Relaxed point defects in Pr2SiO4Te (Pbcm)

Each is one defect in a periodic cell, named by the atoms that it adds and removes. Nearby atoms may have rearranged, and its site needn't be the most stable one. Unless it was free, the lattice is the bulk crystal's, which may come from another functional.

Te in place of one Pr atom (O32Pr15Si8Te9, charge +2, atomic moments summing to 0.6 μB), loosely relaxed in r2SCAN:
64
Lattice="6.3732 -7.2942 0 -6.3732 -7.2942 0 0 0 -11.302" pbc="T T T"
Pr -3.884 -9.292 -11.201
Pr 2.471 -9.198 -11.22
Pr 3.895 -5.597 -11.234
O -4.559 -6.623 -10.979
O -1.642 -10.448 -10.93
O 1.71 -6.754 -10.881
O -1.652 -2.974 -10.81
Te -2.591 -5.787 -10.737
O -0.296 -12.734 -10.006
O 0.254 -8.959 -9.996
O -0.262 -5.331 -10.017
O 0.348 -1.571 -10.034
Te -3.742 -4.287 -8.633
Pr -0.708 -10.678 -8.5
Te -2.61 -7.932 -8.452
Pr 0.741 -7.015 -8.488
Te 2.58 -4.176 -8.497
Pr -0.668 -3.334 -8.547
Te 3.804 -7.846 -8.443
Pr -5.718 -7.044 -8.416
O -0.267 -12.639 -6.95
O 0.284 -8.991 -6.96
O -0.258 -5.305 -6.992
O 0.287 -1.712 -6.941
O -1.698 -10.403 -6.058
O 1.701 -6.731 -6.085
O -1.744 -3.09 -6.063
O -4.671 -6.756 -5.963
Pr -2.434 -5.538 -5.819
Pr -3.917 -9.227 -5.736
Si -0.748 -9.126 -5.67
Si 0.742 -5.471 -5.683
Pr 3.925 -5.535 -5.722
Si -0.74 -1.869 -5.654
Si 0.758 -12.747 -5.648
Pr 2.438 -9.097 -5.607
O 1.75 -11.475 -5.451
O -1.748 -7.88 -5.3
O 1.759 -4.263 -5.26
O 4.695 -7.895 -5.229
O -0.26 -12.875 -4.35
O 0.262 -9.253 -4.372
O -0.285 -5.598 -4.406
O 0.274 -2.021 -4.353
Pr 5.709 -7.55 -2.858
Te 2.64 -6.893 -2.876
Te 3.602 -10.431 -2.789
Te -2.713 -10.125 -2.841
Pr -0.678 -7.504 -2.822
Pr 0.761 -3.959 -2.82
Pr 0.452 -11.106 -2.747
Te -3.408 -5.873 -2.734
O -0.159 -5.68 -1.382
O -0.297 -12.996 -1.317
O 0.277 -9.147 -1.302
O 0.318 -1.951 -1.31
O 4.67 -7.869 -0.466
O 1.406 -11.335 -0.391
O -1.814 -7.962 -0.419
O 1.745 -4.28 -0.412
Si 0.694 -12.722 -0.024
Si -0.738 -9.127 -0.005
Si 0.726 -5.517 -0.031
Si -0.697 -1.773 -0.008

Te in place of one Pr atom (O32Pr15Si8Te9, charge -2, atomic moments summing to 0.7 μB), loosely relaxed in r2SCAN:
64
Lattice="6.3732 -7.2942 0 -6.3732 -7.2942 0 0 0 -11.302" pbc="T T T"
Pr -3.969 -9.112 -11.275
Si -0.749 -9.079 -11.292
Pr 2.451 -9.131 -11.266
Pr 3.953 -5.479 -11.278
O -4.635 -6.728 -11.137
O -1.822 -3.113 -11.027
O -1.753 -10.296 -10.89
O 1.72 -6.698 -10.896
O 0.266 -1.977 -10.179
O -0.322 -12.493 -10.121
O 0.265 -8.913 -9.994
O -0.248 -5.266 -10.019
Te 2.579 -11.284 -8.477
Pr -0.632 -10.749 -8.48
Te 3.923 -7.689 -8.466
Te -2.338 -7.563 -8.529
Pr 0.849 -6.949 -8.479
Te 2.614 -4.117 -8.482
Pr -0.733 -3.297 -8.49
Te -5.021 -7.395 -8.417
O 0.259 -8.919 -6.968
O -0.267 -5.272 -6.944
O -0.331 -12.495 -6.835
O 0.193 -2.063 -6.743
O -1.765 -10.302 -6.083
O 1.703 -6.702 -6.061
O -1.887 -3.147 -5.864
Pr -4.01 -9.138 -5.78
O -4.66 -6.725 -5.826
Si -0.767 -9.081 -5.679
Pr 2.428 -9.133 -5.673
Si 0.73 -5.451 -5.653
Pr 3.936 -5.491 -5.684
Si 0.702 -12.759 -5.618
Pr -2.504 -5.477 -5.623
Si -0.82 -1.965 -5.503
O -1.717 -7.825 -5.272
O 1.678 -11.501 -5.218
O 4.659 -7.923 -5.207
O 1.729 -4.23 -5.237
O 0.259 -9.253 -4.391
O -0.288 -5.61 -4.364
O -0.317 -12.915 -4.311
O 0.244 -2.03 -4.241
Pr 0.7 -11.222 -2.82
Te -2.579 -10.32 -2.836
Te 3.726 -10.313 -2.801
Pr -0.729 -7.581 -2.833
Pr 5.649 -7.572 -2.823
Te 2.578 -6.7 -2.83
Te -3.749 -6.648 -2.832
Pr 0.758 -3.955 -2.828
O 0.263 -2.015 -1.393
O -0.3 -12.915 -1.338
O 0.282 -9.249 -1.271
O -0.276 -5.61 -1.294
O 1.687 -11.499 -0.424
O 4.684 -7.899 -0.428
O -1.699 -7.826 -0.414
O 1.738 -4.222 -0.427
Si -0.774 -1.92 -0.11
Si 0.72 -12.768 -0.025
Pr -2.49 -5.46 -0.045
Si 0.746 -5.449 -0.007

Te in place of one Pr atom (O32Pr15Si8Te9, charge -4, atomic moments summing to 0.6 μB), loosely relaxed in r2SCAN:
64
Lattice="6.3732 -7.2942 0 -6.3732 -7.2942 0 0 0 -11.302" pbc="T T T"
Te -3.28 -5.482 -11.299
Pr 2.715 -9.318 -11.232
Si -0.412 -1.446 -11.179
O -5.705 -7.224 -11.063
O 1.727 -6.724 -10.908
O -1.713 -10.458 -10.846
O -1.457 -2.703 -10.747
O 0.384 -9.021 -10.019
O -0.181 -5.305 -9.957
O -0.395 -12.663 -9.904
O 0.599 -1.84 -9.824
Pr 0.718 -7.029 -8.576
Pr -0.669 -3.39 -8.612
Pr -0.727 -10.652 -8.523
Pr -5.656 -7.041 -8.509
Te 2.526 -11.385 -8.385
Te -2.584 -7.898 -8.434
Te 3.837 -7.836 -8.423
Te 2.625 -4.277 -8.399
O 0.291 -8.944 -6.951
O -0.291 -12.622 -6.933
O -0.296 -5.365 -6.943
O 0.313 -1.685 -6.924
O -4.659 -6.715 -6.068
O -1.678 -10.363 -6.04
O 1.702 -6.736 -6.032
O -1.69 -3.101 -6.039
Si 0.728 -12.775 -5.652
Si -0.714 -9.101 -5.657
Pr 2.474 -9.126 -5.66
Si 0.727 -5.48 -5.653
Pr 3.914 -5.478 -5.651
Si -0.714 -1.855 -5.651
Pr -3.9 -9.132 -5.646
Pr -2.438 -5.477 -5.649
O -1.694 -7.858 -5.269
O 4.692 -7.89 -5.267
O 1.7 -4.223 -5.274
O 1.71 -11.538 -5.235
O -0.291 -12.931 -4.372
O 0.313 -9.269 -4.383
O -0.295 -5.597 -4.363
O 0.292 -2.01 -4.356
Te -2.536 -10.417 -2.883
Te -3.849 -6.853 -2.914
Te 2.624 -6.681 -2.904
Te -2.585 -3.058 -2.873
Pr 0.715 -11.205 -2.796
Pr 5.644 -7.604 -2.783
Pr -0.669 -7.573 -2.697
Pr 0.718 -3.924 -2.728
O 0.602 -9.115 -1.48
O -0.397 -12.883 -1.402
O -0.181 -5.657 -1.351
O 0.382 -1.935 -1.287
O -1.457 -8.254 -0.56
O 4.658 -7.791 -0.458
O 1.723 -4.236 -0.401
O 0.668 -11.028 -0.246
Si -0.411 -9.509 -0.125
Pr -3.659 -8.927 -0.081
Si 0.548 -12.773 -0.002
Si 0.712 -5.481 -0.003
Pr 3.835 -5.474 -0.006

Te in place of one Si atom (O32Pr16Si7Te9, charge +2), loosely relaxed in r2SCAN:
64
Lattice="6.3732 -7.2942 0 -6.3732 -7.2942 0 0 0 -11.302" pbc="T T T"
Pr -3.875 -9.148 -11.277
Si -0.688 -9.145 -11.279
Pr 2.533 -9.006 -11.282
Pr -2.345 -5.522 -11.299
Si 0.737 -5.465 -11.28
Si -0.67 -1.813 -11.295
Te 0.785 -12.384 -11.161
O -1.644 -10.414 -10.871
O -4.652 -6.699 -10.881
O 1.713 -6.701 -10.869
O -1.64 -3.069 -10.925
O 0.318 -8.975 -9.988
O -0.291 -5.325 -9.999
O 0.332 -1.666 -9.991
O -0.54 -12.775 -9.853
Te 2.481 -11.479 -8.619
Te -2.605 -7.823 -8.478
Pr 0.696 -7.01 -8.456
Te 2.52 -4.198 -8.46
Pr -0.715 -3.366 -8.486
Pr -0.811 -10.612 -8.402
Te 3.785 -7.909 -8.425
Pr -5.722 -7.081 -8.383
O -0.356 -12.633 -6.936
O 0.254 -8.95 -6.935
O -0.335 -5.304 -6.924
O 0.243 -1.74 -6.886
O -4.728 -6.745 -6.053
O 1.671 -6.714 -6.057
O -1.728 -10.364 -6.034
O -1.802 -3.102 -5.916
Si 0.678 -12.78 -5.666
Si -0.767 -9.099 -5.651
Pr 2.416 -9.072 -5.677
Pr -3.935 -9.154 -5.63
Pr -2.504 -5.532 -5.642
Si 0.69 -5.474 -5.639
Pr 3.869 -5.493 -5.623
Si -0.778 -1.862 -5.599
O 1.653 -11.515 -5.319
O -1.753 -7.873 -5.233
O 4.638 -7.896 -5.195
O 1.686 -4.242 -5.222
O -0.32 -12.925 -4.36
O 0.275 -9.237 -4.374
O -0.313 -5.646 -4.342
O 0.221 -2.04 -4.296
Pr 0.668 -11.175 -2.982
Te -2.494 -3.253 -2.94
Te -2.572 -10.375 -2.815
Pr -0.724 -7.598 -2.807
Pr 5.689 -7.568 -2.797
Te 2.56 -6.827 -2.803
Te -3.817 -6.711 -2.803
Pr 0.793 -3.987 -2.807
O 2.651 -11.025 -1.369
O -0.396 -12.799 -1.337
O 0.328 -9.351 -1.258
O -0.273 -5.635 -1.271
O 0.343 -1.962 -1.285
O -1.668 -7.905 -0.398
O 4.716 -7.863 -0.405
O 1.703 -4.217 -0.39
Pr 3.837 -5.469 -0.024

Te in place of one Si atom (O32Pr16Si7Te9, charge +1, atomic moments summing to 0.6 μB), loosely relaxed in r2SCAN:
64
Lattice="6.3732 -7.2942 0 -6.3732 -7.2942 0 0 0 -11.302" pbc="T T T"
Si -0.724 -9.14 -11.288
Te 0.672 -12.207 -10.974
O -1.635 -3.085 -10.956
O -1.732 -10.377 -10.883
O 1.703 -6.734 -10.934
O -4.697 -6.495 -10.723
O 0.282 -8.984 -10.003
O -0.286 -5.352 -10.023
O 0.334 -1.664 -10.023
O -0.785 -12.98 -9.712
Te 2.622 -11.398 -8.481
Te 3.619 -8.228 -8.525
Te -2.63 -7.819 -8.495
Pr 0.667 -7.059 -8.491
Te 2.569 -4.353 -8.46
Pr -0.594 -3.424 -8.485
Pr -0.824 -10.661 -8.426
Pr -5.764 -7.082 -8.405
O 0.319 -1.704 -6.955
O -0.324 -12.605 -6.906
O 0.275 -8.971 -6.944
O -0.308 -5.36 -6.935
O -1.729 -10.34 -6.054
O -4.669 -6.701 -6.058
O -1.677 -3.078 -6.093
O 1.729 -6.722 -6.047
Si -0.734 -9.101 -5.654
Si 0.725 -5.494 -5.653
Si -0.722 -1.822 -5.669
Si 0.722 -12.76 -5.648
Pr -3.903 -9.07 -5.601
Pr 2.467 -9.053 -5.589
Pr -2.451 -5.431 -5.598
Pr 3.901 -5.403 -5.545
O 1.702 -11.506 -5.27
O -1.706 -7.854 -5.251
O 4.695 -7.831 -5.347
O 1.674 -4.224 -5.243
O 0.287 -9.258 -4.366
O -0.286 -5.656 -4.354
O 0.308 -1.937 -4.381
O -0.27 -12.918 -4.336
Te -2.47 -3.036 -2.957
Pr 0.792 -11.224 -2.903
Te -2.571 -10.42 -2.844
Pr -0.734 -7.625 -2.825
Pr 5.713 -7.572 -2.819
Te -3.802 -6.776 -2.805
Te 2.569 -6.799 -2.835
Pr 0.72 -3.942 -2.846
O 0.285 -9.332 -1.283
O -0.279 -5.646 -1.312
O 0.352 -1.946 -1.304
O -0.327 -12.724 -1.249
O 2.122 -11.436 -0.779
O -1.697 -7.899 -0.418
O 4.718 -7.864 -0.435
O 1.676 -4.212 -0.399
Pr 2.532 -9.049 -0.199
Pr -2.393 -5.468 -0.054
Pr -3.89 -9.113 -0.028
Si 0.727 -5.484 -0.015
Pr 3.837 -5.467 -0.042
Si -0.68 -1.821 -0.018

Pr in place of one O atom (O31Pr17Si8Te8, charge +1, atomic moments summing to 1.2 μB), loosely relaxed in r2SCAN:
64
Lattice="6.3732 -7.2942 0 -6.3732 -7.2942 0 0 0 -11.302" pbc="T T T"
O 1.65 -6.771 -10.897
O -1.758 -3.041 -10.919
O -1.718 -10.372 -10.827
O -0.285 -12.664 -10.067
Pr -4.021 -9.862 -10.114
O 0.208 -8.926 -10.017
O -0.308 -5.288 -10.022
O 0.149 -1.597 -10.006
Te 2.529 -11.569 -8.593
Pr -0.662 -10.679 -8.481
Te 3.714 -8.014 -8.489
Pr 0.653 -7.049 -8.477
Pr -0.842 -3.357 -8.465
Te -2.604 -7.765 -8.399
Pr -5.781 -6.959 -8.427
Te 2.8 -4.701 -8.256
O -0.27 -5.292 -6.98
O 0.283 -1.7 -6.964
O -0.333 -12.593 -6.924
O 0.281 -8.973 -6.947
O -1.73 -10.346 -6.051
O -4.72 -6.703 -6.063
O 1.667 -6.731 -5.996
O -1.722 -3.062 -6.05
Pr -2.462 -5.459 -5.815
Si 0.72 -12.716 -5.659
Si -0.744 -9.105 -5.66
Si 0.719 -5.452 -5.662
Si -0.735 -1.814 -5.664
Pr -3.918 -9.084 -5.643
Pr 2.447 -9.079 -5.628
Pr 3.915 -5.41 -5.476
O 1.699 -11.455 -5.352
O -1.704 -7.847 -5.252
O 4.678 -7.841 -5.274
O 1.683 -4.191 -5.263
O 0.271 -9.247 -4.365
O -0.331 -5.568 -4.394
O 0.282 -1.939 -4.365
O -0.277 -12.861 -4.348
Te -3.682 -6.337 -3.079
Pr 5.559 -7.552 -2.878
Pr -0.699 -7.536 -2.874
Pr 0.664 -3.928 -2.854
Pr 0.643 -11.152 -2.802
Te -2.641 -10.331 -2.844
Te 3.752 -10.274 -2.814
Te 2.523 -6.693 -2.818
O -0.333 -12.887 -1.352
O 0.199 -9.242 -1.292
O -0.3 -5.587 -1.315
O 0.157 -1.957 -1.342
Pr -4.08 -8.188 -0.953
O 1.633 -11.449 -0.453
O -1.715 -7.777 -0.456
O 4.588 -7.834 -0.42
O 1.712 -4.291 -0.362
Si 0.796 -12.84 -0.064
Pr -2.45 -5.258 -0.119
Si -0.824 -9.078 -0.002
Pr 2.361 -9.101 -0.008
Si 0.702 -5.517 -0.003
Pr 3.954 -5.529 -0.046
Si -0.821 -1.78 -0.025

Pr in place of one O atom (O31Pr17Si8Te8, charge +3), loosely relaxed in r2SCAN:
64
Lattice="6.3732 -7.2942 0 -6.3732 -7.2942 0 0 0 -11.302" pbc="T T T"
Si -0.838 -9.106 -11.297
Pr 2.378 -9.109 -11.292
Pr 3.972 -5.616 -11.278
Si 0.706 -5.512 -11.276
O 1.681 -6.75 -10.871
O -1.68 -3.048 -10.889
O -1.696 -10.433 -10.83
O -0.262 -12.695 -10.051
Pr -3.884 -9.851 -10.148
O 0.185 -8.915 -10.018
O -0.31 -5.317 -9.988
O 0.298 -1.618 -10.039
Te 2.524 -11.519 -8.585
Pr -0.62 -10.691 -8.456
Te 3.756 -7.936 -8.5
Pr 0.662 -7.052 -8.473
Pr -0.811 -3.355 -8.452
Te -2.63 -7.744 -8.413
Pr -5.786 -6.965 -8.39
Te 2.704 -4.586 -8.231
O 0.26 -8.965 -6.957
O -0.27 -5.297 -6.991
O 0.278 -1.695 -6.953
O -0.344 -12.602 -6.912
O -1.744 -10.353 -6.066
O -1.725 -3.062 -6.055
O -4.721 -6.702 -6.036
O 1.673 -6.726 -6.006
Pr -2.463 -5.472 -5.886
Pr -3.942 -9.109 -5.664
Si -0.765 -9.108 -5.669
Si 0.711 -5.457 -5.665
Si -0.745 -1.813 -5.653
Si 0.709 -12.716 -5.64
Pr 2.434 -9.104 -5.646
Pr 3.902 -5.438 -5.502
O 1.683 -11.45 -5.348
O -1.737 -7.854 -5.267
O 4.65 -7.848 -5.274
O 1.665 -4.194 -5.252
O 0.252 -9.246 -4.372
O -0.348 -5.583 -4.406
O -0.29 -12.865 -4.331
O 0.27 -1.924 -4.347
Te -3.576 -6.146 -3.114
Te -2.639 -10.379 -2.863
Pr -0.667 -7.532 -2.919
Pr 5.473 -7.534 -2.901
Pr 0.6 -3.941 -2.871
Pr 0.615 -11.135 -2.787
Te 3.722 -10.234 -2.779
Te 2.508 -6.642 -2.791
O 0.213 -1.923 -1.356
O -0.29 -12.953 -1.348
O 0.168 -9.196 -1.292
Pr -4.067 -8.191 -1.332
O -0.309 -5.639 -1.273
O 1.617 -11.43 -0.436
O -1.921 -7.92 -0.385
O 4.628 -7.861 -0.404
O 1.685 -4.244 -0.302
Si 0.812 -12.836 -0.051
Pr -2.439 -5.272 -0.044
Si -0.751 -1.788 -0.013

Pr in place of one O atom (O31Pr17Si8Te8, charge +5), loosely relaxed in r2SCAN:
64
Lattice="6.3732 -7.2942 0 -6.3732 -7.2942 0 0 0 -11.302" pbc="T T T"
Si -0.121 -11.694 -11.291
Pr -3.67 -9.712 -11.232
Pr 2.517 -9.295 -11.233
Pr 3.72 -5.943 -11.151
O -1.235 -10.501 -11.051
O 1.593 -6.936 -10.941
O -1.565 -3.148 -10.887
O 0.454 -1.591 -10.108
O -0.36 -12.677 -9.998
O -0.26 -5.382 -10.048
O 0.337 -8.967 -9.932
Te -2.798 -7.813 -8.763
Te 2.533 -11.632 -8.602
Te 2.639 -4.264 -8.565
Te 3.812 -7.96 -8.548
Pr 0.735 -7.013 -8.457
Pr -0.686 -3.431 -8.465
Pr -0.7 -10.614 -8.299
Pr -5.843 -7.041 -8.135
O -0.312 -5.336 -6.976
O 0.237 -8.882 -6.946
O 0.295 -1.778 -6.939
O -0.341 -12.558 -6.847
O -1.746 -10.284 -6.086
O 1.734 -6.691 -6.094
O -1.774 -3.108 -6.085
O -4.74 -6.725 -5.966
Si -0.782 -9.029 -5.657
Si 0.714 -5.477 -5.688
Si -0.756 -1.912 -5.673
Si 0.696 -12.736 -5.572
Pr -3.932 -9.127 -5.637
Pr 2.446 -9.041 -5.615
Pr -2.48 -5.418 -5.648
Pr 3.861 -5.385 -5.557
O 4.686 -7.9 -5.321
O -1.79 -7.801 -5.292
O 1.685 -4.215 -5.296
O 1.683 -11.49 -5.223
O 0.26 -9.206 -4.393
O -0.298 -5.639 -4.397
O 0.249 -2.041 -4.374
O -0.322 -12.906 -4.294
Pr 5.538 -7.669 -3.028
Pr 0.688 -11.139 -2.937
Te -2.56 -10.336 -2.884
Pr -0.712 -7.572 -2.878
Te 2.562 -6.812 -2.857
Pr 0.77 -3.997 -2.891
Te -3.89 -6.738 -2.705
Te -2.546 -3.193 -2.742
O 0.439 -9.153 -1.298
O -0.301 -5.678 -1.329
O 0.535 -2.03 -1.279
O -0.591 -12.654 -1.243
O 5.006 -7.893 -0.469
O 1.783 -4.47 -0.454
O -1.691 -7.917 -0.404
O 1.438 -11.477 -0.334
Pr -5.407 -6.898 -0.175
Si -0.576 -1.984 -0.062
Si -0.531 -8.94 -0.007
Si 0.715 -5.624 -0.048
Pr -2.294 -5.429 -0.024

Pr in place of one O atom (O31Pr17Si8Te8, charge -1), loosely relaxed in r2SCAN:
64
Lattice="6.3732 -7.2942 0 -6.3732 -7.2942 0 0 0 -11.302" pbc="T T T"
Si 0.647 -5.526 -11.171
O 1.77 -6.799 -11.071
O -1.762 -10.383 -10.971
O -4.632 -6.659 -10.965
O -1.72 -2.985 -10.966
O -0.275 -12.587 -10.062
O 0.349 -9.207 -10.098
O 0.32 -1.605 -10.101
Pr -1.159 -6.203 -8.76
Pr 1.214 -7.426 -8.575
Te 2.666 -11.518 -8.533
Pr -0.755 -10.733 -8.501
Te 4.124 -7.732 -8.462
Pr -5.549 -6.926 -8.493
Te 2.5 -4.484 -8.534
Pr -0.724 -3.141 -8.488
Te -2.969 -8.528 -8.422
O -0.254 -12.559 -6.936
O 0.303 -9.134 -6.909
O -0.41 -5.044 -6.756
O 0.339 -1.616 -6.833
O 1.622 -6.702 -6.058
O -1.764 -10.387 -5.965
O -4.601 -6.62 -6.038
O -1.81 -2.921 -6.026
Si -0.756 -9.137 -5.658
Pr 3.895 -5.44 -5.682
Si 0.747 -12.706 -5.647
Pr 2.425 -8.999 -5.589
Si 0.703 -5.423 -5.629
Si -0.742 -1.763 -5.61
Pr -3.938 -9.045 -5.482
Pr -2.474 -5.272 -5.466
O -1.69 -7.83 -5.336
O 1.686 -11.437 -5.218
O 4.7 -7.781 -5.196
O 1.726 -4.215 -5.209
O -0.278 -12.88 -4.366
O 0.248 -9.239 -4.339
O -0.277 -5.616 -4.296
O 0.242 -1.987 -4.299
Te -3.819 -6.782 -2.859
Te 2.572 -6.753 -2.898
Te -2.586 -3.097 -2.86
Pr 0.669 -11.2 -2.843
Te -2.575 -10.381 -2.797
Pr -0.708 -7.565 -2.832
Pr 5.64 -7.556 -2.842
Pr 0.744 -3.984 -2.752
O -0.3 -12.908 -1.339
O 0.232 -9.231 -1.346
O -0.282 -5.658 -1.333
O 0.29 -1.957 -1.348
O 1.646 -11.468 -0.505
O 4.685 -7.822 -0.485
O 1.672 -4.276 -0.417
Pr -2.486 -5.282 -0.264
O -1.682 -7.82 -0.215
Si 0.721 -12.741 -0.052
Pr -3.922 -9.082 -0.075
Pr 2.453 -9.086 -0.078
Pr 3.857 -5.458 -0.055
Si -0.719 -1.765 -0.059
Si -0.746 -9.15 -0.012

Pr in place of one O atom (O31Pr17Si8Te8, charge -3), loosely relaxed in r2SCAN:
64
Lattice="6.3732 -7.2942 0 -6.3732 -7.2942 0 0 0 -11.302" pbc="T T T"
Pr 2.437 -9.075 -11.296
Si 0.58 -5.462 -11.069
O -1.761 -10.399 -10.964
O -4.639 -6.659 -10.975
O 1.722 -6.746 -11.015
O -1.723 -2.976 -11.008
O -0.291 -12.605 -10.066
O 0.289 -9.149 -10.081
O 0.322 -1.594 -10.115
Pr -1.325 -6.2 -8.834
Te 2.618 -11.379 -8.568
Pr 1.112 -7.314 -8.571
Pr -0.735 -10.739 -8.497
Te 4.084 -7.775 -8.469
Pr -5.516 -6.911 -8.485
Te 2.595 -4.501 -8.51
Pr -0.599 -3.191 -8.486
Te -2.989 -8.567 -8.384
O -0.243 -12.566 -6.929
O 0.273 -9.118 -6.903
O -0.267 -4.977 -6.821
O 0.352 -1.613 -6.804
O -4.619 -6.65 -6.058
O 1.658 -6.703 -6.043
O -1.784 -2.956 -6.028
O -1.745 -10.415 -5.935
Pr 2.438 -9.069 -5.684
Pr 3.92 -5.474 -5.692
Pr -2.402 -5.384 -5.662
Si 0.764 -12.719 -5.643
Si -0.751 -9.162 -5.626
Si 0.753 -5.407 -5.641
Si -0.739 -1.79 -5.602
Pr -3.941 -9.062 -5.444
O -1.694 -7.884 -5.252
O 1.711 -11.46 -5.235
O 4.703 -7.805 -5.195
O 1.779 -4.216 -5.182
O -0.265 -12.887 -4.365
O 0.279 -9.257 -4.33
O -0.258 -5.625 -4.339
O 0.232 -2.01 -4.281
Te -3.82 -6.768 -2.882
Te 2.574 -6.732 -2.876
Pr 0.709 -11.199 -2.834
Te -2.567 -10.387 -2.782
Pr -0.707 -7.554 -2.821
Pr 5.624 -7.554 -2.84
Te -2.627 -3.035 -2.845
Pr 0.733 -3.994 -2.733
O 0.282 -1.936 -1.356
O -0.299 -12.908 -1.347
O 0.239 -9.228 -1.335
O -0.278 -5.633 -1.321
O 1.618 -11.455 -0.484
O 4.688 -7.796 -0.474
O 1.656 -4.239 -0.39
O -1.746 -7.876 -0.311
Pr -2.463 -5.281 -0.289
Si 0.711 -12.743 -0.052
Pr -3.934 -9.085 -0.089
Pr 3.819 -5.457 -0.051
Si -0.728 -1.752 -0.062
Si -0.769 -9.154 -0.025

Pr in place of one O atom (O31Pr17Si8Te8, charge +2, atomic moments summing to 0.6 μB), loosely relaxed in r2SCAN:
64
Lattice="6.3732 -7.2942 0 -6.3732 -7.2942 0 0 0 -11.302" pbc="T T T"
Si -0.816 -9.105 -11.293
Pr 2.378 -9.112 -11.29
Pr 3.954 -5.587 -11.281
Si 0.695 -5.517 -11.28
O 1.667 -6.757 -10.875
O -1.724 -3.057 -10.9
O -1.655 -10.439 -10.82
Pr -3.871 -9.773 -10.247
O -0.263 -12.711 -10.06
O 0.208 -8.916 -10.011
O -0.319 -5.316 -9.992
O 0.232 -1.656 -10.001
Te 2.529 -11.541 -8.584
Pr -0.62 -10.694 -8.466
Te 3.748 -7.947 -8.489
Pr 0.679 -7.044 -8.473
Te -2.587 -7.74 -8.38
Pr -5.773 -6.981 -8.413
Pr -0.812 -3.352 -8.449
Te 2.697 -4.544 -8.263
O 0.282 -8.964 -6.955
O -0.267 -5.297 -6.983
O -0.341 -12.613 -6.928
O 0.281 -1.695 -6.943
O -1.72 -10.354 -6.077
O -4.719 -6.705 -6.044
O 1.68 -6.72 -6.007
O -1.721 -3.062 -6.046
Pr -2.463 -5.472 -5.871
Si 0.71 -12.72 -5.654
Pr -3.927 -9.107 -5.655
Si -0.749 -9.108 -5.672
Si 0.715 -5.454 -5.66
Pr 2.447 -9.097 -5.639
Si -0.74 -1.812 -5.647
Pr 3.901 -5.428 -5.522
O 1.68 -11.45 -5.363
O -1.72 -7.858 -5.258
O 4.659 -7.844 -5.267
O 1.665 -4.19 -5.245
O 0.267 -9.24 -4.373
O -0.342 -5.586 -4.401
O -0.292 -12.863 -4.347
O 0.272 -1.925 -4.34
Te -3.61 -6.171 -3.107
Te -2.632 -10.367 -2.876
Pr -0.689 -7.534 -2.91
Pr 5.488 -7.523 -2.889
Pr 0.617 -3.948 -2.853
Pr 0.614 -11.135 -2.794
Te 3.731 -10.228 -2.789
Te 2.505 -6.664 -2.799
O -0.341 -12.901 -1.355
O 0.187 -9.193 -1.29
Pr -4.103 -8.178 -1.253
O -0.323 -5.642 -1.274
O 0.191 -1.947 -1.334
O 1.614 -11.44 -0.441
O -1.885 -7.909 -0.37
O 4.621 -7.854 -0.393
O 1.675 -4.262 -0.321
Si 0.795 -12.851 -0.08
Pr -2.458 -5.293 -0.042
Si -0.781 -1.799 -0.001

Pr in place of one O atom (O31Pr17Si8Te8, charge +6, atomic moments summing to 0.6 μB), loosely relaxed in r2SCAN:
64
Lattice="6.3732 -7.2942 0 -6.3732 -7.2942 0 0 0 -11.302" pbc="T T T"
Si -0.088 -11.668 -11.267
Si -0.531 -8.942 -11.301
Pr 3.74 -5.894 -11.149
O -1.233 -10.497 -11.04
O 1.617 -6.908 -10.934
O -1.596 -3.128 -10.911
O -0.258 -5.373 -10.064
O 0.435 -1.596 -10.104
O -0.345 -12.65 -9.967
O 0.333 -8.957 -9.922
Te -2.943 -7.628 -8.801
Te 3.742 -8.091 -8.573
Te -3.731 -4.543 -8.557
Te 2.655 -4.166 -8.574
Pr 0.75 -7.008 -8.462
Pr -0.667 -3.467 -8.478
Pr -0.666 -10.632 -8.277
Pr -5.99 -7.097 -8.081
O 0.235 -8.87 -6.955
O -0.303 -5.348 -6.973
O 0.287 -1.832 -6.934
O -0.354 -12.549 -6.83
O -1.75 -10.271 -6.105
O 1.763 -6.685 -6.1
O -1.8 -3.122 -6.076
O -4.779 -6.757 -5.952
Si -0.785 -9.02 -5.664
Si 0.726 -5.484 -5.69
Si -0.765 -1.943 -5.666
Si 0.692 -12.748 -5.56
Pr -3.94 -9.124 -5.633
Pr 2.446 -9.016 -5.579
Pr -2.471 -5.411 -5.583
Pr 3.859 -5.367 -5.53
O 4.708 -7.901 -5.34
O -1.799 -7.799 -5.293
O 1.689 -4.219 -5.29
O 1.679 -11.501 -5.222
O 0.253 -9.209 -4.399
O -0.277 -5.658 -4.392
O 0.244 -2.066 -4.37
O -0.327 -12.908 -4.279
Pr 5.566 -7.678 -3.031
Pr 0.675 -11.15 -2.942
Te -2.557 -10.364 -2.902
Pr -0.71 -7.588 -2.879
Pr 0.782 -4.012 -2.9
Te 2.578 -6.849 -2.839
Te -2.531 -3.214 -2.78
Te -3.906 -6.774 -2.684
O 0.428 -9.163 -1.302
O -0.279 -5.683 -1.344
O 0.517 -2.041 -1.286
O -0.557 -12.625 -1.216
O 5.003 -7.876 -0.471
O 1.794 -4.455 -0.467
O -1.689 -7.922 -0.4
O 1.478 -11.444 -0.275
Pr 2.534 -9.201 -0.078
Pr -5.396 -6.887 -0.112
Si 0.726 -5.61 -0.053
Pr -2.282 -5.364 -0.125
Si -0.585 -1.974 -0.063
Pr -3.668 -9.682 -0.01
